Relaxed point defects in KSnCl3 (Pnma)

Each is one defect in a periodic cell, named by the atoms that it adds and removes. Nearby atoms may have rearranged, and its site needn't be the most stable one. Unless it was free, the lattice is the bulk crystal's, which may come from another functional.

S in place of one Cl atom (Cl35K12SSn12, charge -1), loosely relaxed in r2SCAN+rVV10:
60
Lattice="-7.8568 0 7.1721 0 -10.5401 7.1721 7.8568 10.5401 7.1721" pbc="T T T"
Sn 0.26 0.021 3.746
Cl 0.347 -2.711 4.511
S 2.437 0.583 4.858
Cl 2.431 4.707 4.877
Cl -1.51 -5.966 5.88
Cl -1.42 0.623 5.919
Cl -3.609 -2.67 6.237
K 0.716 -7.958 6.942
Sn 3.702 -0.019 6.933
K 0.714 2.656 6.878
Sn -3.905 -0.006 7.168
Sn 3.917 5.279 7.178
K -0.726 -2.635 7.408
Cl 3.584 2.68 8.029
Cl -4.255 2.612 8.098
Cl 1.461 -0.678 8.408
Cl -6.3 -0.633 8.396
Cl 1.511 -4.605 8.451
Cl 1.477 5.965 8.459
Cl -2.436 -4.627 9.441
Cl 5.269 9.941 9.38
Cl -2.394 -0.717 9.459
Cl 5.445 5.917 9.485
Cl -0.364 2.683 9.806
Cl -0.215 -7.832 9.916
K -4.635 -2.569 10.488
K 3.247 -2.551 10.468
K 3.202 7.917 10.498
Sn 0.009 -5.232 10.752
Sn -0.028 0.023 10.757
Sn -0.02 5.276 10.757
K -3.134 -7.997 11.002
K -3.243 2.643 11.025
K 4.601 2.597 10.974
Cl 0.374 -2.57 11.709
Cl 0.326 7.896 11.729
Cl 2.352 0.7 11.97
Cl -5.329 -9.89 12.103
Cl -5.419 -6 12.055
Cl 2.406 4.61 12.054
Cl -1.51 -5.93 13.023
Cl -1.484 0.638 12.987
Cl 6.34 0.648 13.095
Cl -1.516 4.601 13.051
Cl -3.643 -2.726 13.403
Cl 4.282 -2.605 13.419
K 0.691 2.591 14.079
Sn -3.933 -5.302 14.329
Sn 3.915 5.26 14.346
Sn 3.907 -0.009 14.377
K -0.772 -2.558 14.594
K -0.722 7.984 14.681
Cl 3.572 2.657 15.299
Cl 1.462 -0.655 15.648
Cl 1.499 5.944 15.646
Cl -2.425 -4.6 16.622
Cl -2.286 -0.651 16.77
Cl -0.366 2.616 16.996
Sn 0.013 5.235 17.937
Sn -0.039 -0.024 17.962

S in place of one Cl atom (Cl35K12SSn12, charge +1), relaxed in r2SCAN+rVV10:
60
Lattice="-7.8568 0 7.1721 0 -10.5401 7.1721 7.8568 10.5401 7.1721" pbc="T T T"
Sn 0.354 -0.007 3.928
Cl 0.455 -2.53 4.549
Cl 2.71 4.759 4.927
S 2.587 0.71 5
Cl -1.75 -6.107 5.977
Cl -1.057 0.53 6.022
Cl -3.541 -2.678 6.215
K 0.684 -7.83 6.913
K 0.793 2.935 6.897
Sn -3.929 -0.135 7.031
Sn 3.748 0.023 6.987
Sn 4.016 5.262 7.15
K -0.669 -2.578 7.426
K 7.169 8.134 7.573
Cl 3.673 2.315 7.999
Cl -4.239 2.715 7.988
Cl -6.06 -0.729 8.329
Cl 1.323 -4.757 8.412
Cl 1.652 -0.621 8.402
Cl 1.253 5.97 8.511
Cl -2.617 -0.651 9.213
Cl -2.213 -4.561 9.497
Cl 5.213 9.994 9.486
Cl 5.643 6.021 9.567
Cl -0.257 2.859 9.818
Cl -0.351 -7.756 9.853
K -4.594 -2.788 10.422
K 3.189 -2.834 10.517
K 3.234 7.742 10.46
Sn -0.025 -5.318 10.669
Sn 0.002 0.069 10.677
Sn -0.009 5.365 10.745
K -3.16 2.682 10.898
K 4.574 2.421 11.045
K -3.155 -8.226 11.091
Cl 0.289 -2.376 11.55
Cl 0.483 8.081 11.847
Cl 2.092 0.747 12.01
Cl -5.151 -5.977 12.068
Cl 2.648 4.623 12.101
Cl -1.664 -6.036 13.048
Cl -1.77 0.562 13.137
Cl 6.53 0.559 13.061
Cl -1.674 4.505 13.142
Cl 4.339 -2.817 13.487
Cl -3.809 -2.354 13.474
K 0.62 2.685 14.132
Sn -3.916 -5.388 14.284
Sn 3.932 5.186 14.328
K -0.784 -2.522 14.496
Sn 3.88 -0.004 14.493
Cl 3.524 2.539 15.322
Cl 1.62 -0.741 15.609
Cl 1.219 5.809 15.682
Cl -2.855 -0.59 16.207
Cl -2.25 -4.525 16.727
Cl -0.456 2.727 17.018
Sn -0.032 5.193 17.898
Sn -0.073 -0.094 17.987
Cl 2.069 0.765 19.016

S in place of one Cl atom (Cl35K12SSn12, atomic moments summing to 0.8 μB), loosely relaxed in r2SCAN+rVV10:
60
Lattice="-7.8568 0 7.1721 0 -10.5401 7.1721 7.8568 10.5401 7.1721" pbc="T T T"
Sn 0.339 0.033 3.807
Cl 0.364 -2.529 4.486
S 2.53 0.613 4.879
Cl 2.697 4.738 4.934
Cl -1.082 0.558 5.934
Cl -1.764 -6.114 5.994
Cl -3.522 -2.693 6.199
K 0.695 -7.807 6.905
K 0.785 2.857 6.897
Sn 3.721 -0.021 7.016
Sn -3.928 -0.094 7.053
Sn 3.971 5.269 7.168
K -0.659 -2.523 7.414
K 7.145 8.118 7.529
Cl 3.662 2.472 7.981
Cl -4.272 2.635 8.043
Cl -6.076 -0.788 8.285
Cl 1.324 -4.714 8.41
Cl 1.635 -0.666 8.434
Cl 1.183 5.949 8.507
Cl -2.638 -0.666 9.246
Cl 5.184 9.981 9.432
Cl -2.199 -4.53 9.504
Cl 5.635 6.008 9.595
Cl -0.339 -7.72 9.836
Cl -0.319 2.807 9.799
K -4.591 -2.748 10.518
K 3.217 -2.735 10.49
K 3.203 7.766 10.483
Sn -0.017 -5.275 10.691
Sn -0.035 5.312 10.74
Sn -0.044 0.038 10.776
Sn 7.821 5.242 10.752
K 4.579 2.401 10.96
K -3.184 2.625 10.954
K -3.162 -8.196 11.055
Cl 0.335 -2.43 11.664
Cl 0.368 8.027 11.762
Cl 2.116 0.758 12.002
Cl -5.133 -5.956 12.085
Cl 2.675 4.622 12.099
Cl -1.648 -6.028 13.038
Cl -1.493 0.584 13.005
Cl 6.565 0.569 13.056
Cl -1.703 4.534 13.18
Cl 4.316 -2.754 13.448
Cl -3.717 -2.585 13.491
K 0.626 2.693 14.118
Sn -3.896 -5.372 14.312
Sn 3.933 5.217 14.33
Sn 3.88 -0.005 14.428
K -0.801 -2.448 14.564
Cl 3.527 2.558 15.305
Cl 1.644 -0.739 15.587
Cl 1.197 5.847 15.716
Cl -2.722 -0.577 16.445
Cl -2.271 -4.559 16.764
Cl -0.396 2.734 17.035
Sn -0.074 -0.054 17.954
Cl 2.132 0.721 19.05
